Relaxed surfaces of FeSb7K8S16 (P-1)

Miller indices refer to the conventional cell with roughly a = 11.7 Å, b = 9.2 Å, c = 27.0 Å, alpha = 90.0°, beta = 140.6°, gamma = 90.0°. A slab's termination, or an adsorbate's site, needn't be the most stable one. Unless it was free, the lattice is the bulk crystal's, which may come from another functional.

A (10-2) slab (2 Fe, 16 K, 32 S and 14 Sb atoms), relaxed in r2SCAN+rVV10:
64
Lattice="9.0857 0 0 0.0111 17.3434 0 0 0 24.7692" pbc="T T F"
K 3.531 5.954 7.743
S 0.922 4.094 7.842
S 5.496 8.492 7.842
K 8.099 10.356 7.863
S 5.533 17.124 7.904
S 0.9 13.006 7.983
K 3.561 14.658 8.017
Sb 4.026 1.591 8.15
K 8.106 1.557 8.084
S 5.558 3.514 8.161
Sb 8.53 5.893 8.191
Sb 3.989 10.249 8.224
S 0.979 7.836 8.26
S 5.525 12.193 8.353
Sb 8.645 14.872 8.422
S 1.205 16.625 9.225
S 3.851 1.752 10.694
Sb 5.462 3.646 10.842
S 8.423 5.971 10.75
S 3.802 10.26 10.779
S 7.994 14.612 10.82
K 1.302 3.507 10.864
S 3.9 5.484 10.926
Sb 0.964 7.87 10.903
K 5.924 7.919 10.89
S 8.542 9.75 11.029
Sb 5.497 12.103 10.989
K 1.277 12.346 10.997
K 5.546 16.532 10.963
S 3.956 13.944 11.157
Fe 0.132 16.532 11.242
S 7.972 1.064 11.541
S 1.124 16.287 13.224
Fe 8.966 0.82 13.522
S 5.141 3.398 13.613
S 0.552 7.597 13.738
K 3.552 0.813 13.804
K 7.818 5 13.767
Sb 3.595 5.235 13.78
S 5.192 11.858 13.845
S 1.107 2.74 13.943
K 3.17 9.423 13.876
Sb 8.131 9.478 13.861
Sb 3.633 13.697 13.926
K 7.793 13.836 13.897
S 5.289 7.081 13.988
S 0.675 11.375 14.014
S 5.246 15.59 14.075
S 7.893 0.729 15.539
Sb 0.454 2.48 16.341
S 3.569 5.15 16.417
Sb 5.105 7.093 16.541
S 8.118 9.513 16.506
Sb 0.566 11.456 16.573
S 3.536 13.831 16.608
Sb 5.071 15.752 16.618
K 0.989 15.793 16.676
K 5.537 2.688 16.75
S 8.197 4.344 16.78
S 3.565 0.22 16.864
K 0.996 6.992 16.904
S 3.6 8.853 16.925
S 8.173 13.255 16.919
K 5.564 11.392 17.024

A (10-2) slab with H added as an adsorbate (2 Fe, 1 H, 16 K, 32 S and 14 Sb atoms, net moment 1 μB), relaxed in r2SCAN+rVV10 with the first 32 atoms held:
65
Lattice="9.0857 0 0 0.0111 17.3434 0 0 0 24.7692" pbc="T T F"
K 3.531 5.954 6.493
S 0.922 4.094 6.592
S 5.496 8.492 6.592
K 8.099 10.356 6.613
S 0.9 13.006 6.733
S 5.533 17.124 6.654
K 8.106 1.557 6.834
K 3.561 14.658 6.767
Sb 4.026 1.591 6.9
S 5.558 3.514 6.911
Sb 8.53 5.893 6.941
S 0.979 7.836 7.01
Sb 3.989 10.249 6.974
S 5.525 12.193 7.103
Sb 8.645 14.872 7.172
S 1.205 16.625 7.975
S 3.851 1.752 9.444
S 8.423 5.971 9.5
S 3.802 10.26 9.529
K 1.302 3.507 9.614
Sb 5.462 3.646 9.592
K 5.924 7.919 9.64
S 7.994 14.612 9.57
S 3.9 5.484 9.676
Sb 0.964 7.87 9.653
Sb 5.497 12.103 9.739
K 1.277 12.346 9.747
K 5.546 16.532 9.713
S 8.542 9.75 9.779
S 3.956 13.944 9.907
Fe 0.132 16.532 9.992
S 7.972 1.064 10.291
S 1.085 16.184 11.991
Fe 8.96 0.739 12.26
S 5.12 3.391 12.386
K 3.414 0.822 12.465
K 7.772 5.02 12.466
Sb 3.568 5.226 12.531
S 0.523 7.603 12.487
K 3.164 9.442 12.604
Sb 8.101 9.492 12.592
S 5.178 11.881 12.588
Sb 3.598 13.711 12.629
K 7.765 13.877 12.626
S 5.283 7.084 12.75
S 1.05 2.89 12.808
S 0.642 11.384 12.767
S 5.187 15.625 12.825
S 8.031 0.822 14.464
Sb 0.647 2.402 15.113
S 3.547 5.17 15.186
S 8.063 9.522 15.246
Sb 5.097 7.111 15.286
Sb 0.511 11.468 15.322
Sb 4.949 15.796 15.348
K 5.485 2.625 15.437
S 3.478 13.848 15.355
K 0.929 15.743 15.362
S 3.419 0.276 15.559
S 8.201 4.444 15.645
K 1.063 7.148 15.574
S 3.62 8.897 15.667
S 8.112 13.258 15.667
K 5.529 11.437 15.753
H 8.475 4.442 16.962

A (10-2) slab with H added as an adsorbate (2 Fe, 1 H, 16 K, 32 S and 14 Sb atoms, net moment 1 μB), relaxed in r2SCAN+rVV10 with the first 32 atoms held:
65
Lattice="9.0857 0 0 0.0111 17.3434 0 0 0 24.7692" pbc="T T F"
K 3.531 5.954 6.493
S 0.922 4.094 6.592
S 5.496 8.492 6.592
K 8.099 10.356 6.613
S 0.9 13.006 6.733
S 5.533 17.124 6.654
K 8.106 1.557 6.834
K 3.561 14.658 6.767
Sb 4.026 1.591 6.9
S 5.558 3.514 6.911
Sb 8.53 5.893 6.941
S 0.979 7.836 7.01
Sb 3.989 10.249 6.974
S 5.525 12.193 7.103
Sb 8.645 14.872 7.172
S 1.205 16.625 7.975
S 3.851 1.752 9.444
S 8.423 5.971 9.5
S 3.802 10.26 9.529
K 1.302 3.507 9.614
Sb 5.462 3.646 9.592
K 5.924 7.919 9.64
S 7.994 14.612 9.57
S 3.9 5.484 9.676
Sb 0.964 7.87 9.653
Sb 5.497 12.103 9.739
K 1.277 12.346 9.747
K 5.546 16.532 9.713
S 8.542 9.75 9.779
S 3.956 13.944 9.907
Fe 0.132 16.532 9.992
S 7.972 1.064 10.291
S 1.086 16.19 11.992
Fe 8.983 0.783 12.257
S 5.058 3.386 12.356
Sb 3.422 5.12 12.432
K 3.185 9.518 12.436
K 7.779 4.969 12.482
K 3.387 0.821 12.557
S 0.612 7.619 12.597
Sb 8.138 9.463 12.642
S 5.197 11.889 12.592
Sb 3.587 13.719 12.648
K 7.789 13.929 12.635
S 1.064 2.937 12.777
S 5.196 7.056 12.772
S 0.639 11.39 12.801
S 5.173 15.617 12.834
S 7.942 0.887 14.361
H 2.612 8.432 14.742
Sb 0.347 2.688 15.131
S 3.426 5.121 15.156
Sb 5.11 6.832 15.199
S 8.042 9.541 15.293
S 3.428 13.838 15.339
Sb 0.511 11.49 15.353
Sb 4.979 15.759 15.377
K 0.898 15.888 15.36
K 5.473 2.61 15.47
S 7.908 4.506 15.542
S 3.486 0.223 15.641
S 3.513 8.787 15.684
K 5.552 11.536 15.691
S 8.14 13.29 15.692
K 0.7 6.873 15.815

A (10-2) slab (2 Fe, 16 K, 32 S and 14 Sb atoms), relaxed in HSE06+D4 with the first 32 atoms held:
64
Lattice="9.0857 0 0 0.0111 17.3434 0 0 0 24.7692" pbc="T T F"
K 3.531 5.954 6.493
S 0.922 4.094 6.592
S 5.496 8.492 6.592
K 8.099 10.356 6.613
S 0.9 13.006 6.733
S 5.533 17.124 6.654
K 8.106 1.557 6.834
K 3.561 14.658 6.767
Sb 4.026 1.591 6.9
S 5.558 3.514 6.911
Sb 8.53 5.893 6.941
S 0.979 7.836 7.01
Sb 3.989 10.249 6.974
S 5.525 12.193 7.103
Sb 8.645 14.872 7.172
S 1.205 16.625 7.975
S 3.851 1.752 9.444
S 8.423 5.971 9.5
S 3.802 10.26 9.529
K 1.302 3.507 9.614
Sb 5.462 3.646 9.592
K 5.924 7.919 9.64
S 7.994 14.612 9.57
S 3.9 5.484 9.676
Sb 0.964 7.87 9.653
Sb 5.497 12.103 9.739
K 1.277 12.346 9.747
K 5.546 16.532 9.713
S 8.542 9.75 9.779
S 3.956 13.944 9.907
Fe 0.132 16.532 9.992
S 7.972 1.064 10.291
S 1.113 16.305 11.994
Fe 8.951 0.851 12.304
S 5.135 3.417 12.333
K 7.815 5.025 12.526
Sb 3.594 5.246 12.494
S 0.552 7.619 12.452
K 3.551 0.823 12.55
K 3.177 9.438 12.622
Sb 8.134 9.487 12.578
S 5.184 11.877 12.559
Sb 3.628 13.704 12.646
S 1.101 2.762 12.705
S 5.269 7.079 12.708
S 0.664 11.37 12.741
K 7.792 13.839 12.651
S 5.231 15.582 12.801
S 7.919 0.744 14.339
Sb 0.468 2.5 15.094
S 3.58 5.158 15.12
Sb 5.111 7.082 15.241
S 8.131 9.51 15.208
Sb 0.575 11.435 15.278
S 3.552 13.823 15.314
Sb 5.075 15.733 15.325
K 5.526 2.69 15.488
S 8.191 4.345 15.522
K 0.997 15.767 15.479
S 3.576 0.194 15.591
K 1 6.988 15.629
S 3.613 8.834 15.646
S 8.187 13.223 15.649
K 5.565 11.377 15.743

A (10-2) slab with H added as an adsorbate (2 Fe, 1 H, 16 K, 32 S and 14 Sb atoms, net moment 1 μB), relaxed in HSE06+D4 with the first 32 atoms held:
65
Lattice="9.0857 0 0 0.0111 17.3434 0 0 0 24.7692" pbc="T T F"
K 3.531 5.954 6.493
S 0.922 4.094 6.592
S 5.496 8.492 6.592
K 8.099 10.356 6.613
S 0.9 13.006 6.733
S 5.533 17.124 6.654
K 8.106 1.557 6.834
K 3.561 14.658 6.767
Sb 4.026 1.591 6.9
S 5.558 3.514 6.911
Sb 8.53 5.893 6.941
S 0.979 7.836 7.01
Sb 3.989 10.249 6.974
S 5.525 12.193 7.103
Sb 8.645 14.872 7.172
S 1.205 16.625 7.975
S 3.851 1.752 9.444
S 8.423 5.971 9.5
S 3.802 10.26 9.529
K 1.302 3.507 9.614
Sb 5.462 3.646 9.592
K 5.924 7.919 9.64
S 7.994 14.612 9.57
S 3.9 5.484 9.676
Sb 0.964 7.87 9.653
Sb 5.497 12.103 9.739
K 1.277 12.346 9.747
K 5.546 16.532 9.713
S 8.542 9.75 9.779
S 3.956 13.944 9.907
Fe 0.132 16.532 9.992
S 7.972 1.064 10.291
S 1.093 16.191 12
Fe 8.969 0.834 12.332
S 5.059 3.398 12.329
Sb 3.455 5.148 12.411
K 3.217 9.527 12.436
K 7.792 4.978 12.459
S 0.627 7.638 12.549
K 3.385 0.823 12.559
Sb 8.161 9.471 12.608
S 5.199 11.909 12.56
Sb 3.595 13.728 12.619
K 7.818 13.941 12.642
S 5.213 7.043 12.748
S 1.095 2.988 12.796
S 0.656 11.376 12.778
S 5.176 15.606 12.814
S 8.026 0.883 14.512
H 2.685 8.429 14.765
Sb 0.397 2.738 15.14
S 3.478 5.122 15.128
Sb 5.17 6.802 15.167
S 8.094 9.527 15.255
Sb 0.562 11.45 15.311
S 3.475 13.817 15.308
Sb 5.012 15.724 15.34
K 0.947 15.849 15.404
K 5.503 2.58 15.461
S 7.908 4.518 15.499
S 3.533 0.185 15.628
S 3.611 8.755 15.684
K 5.6 11.526 15.656
S 8.202 13.244 15.675
K 0.723 6.853 15.765
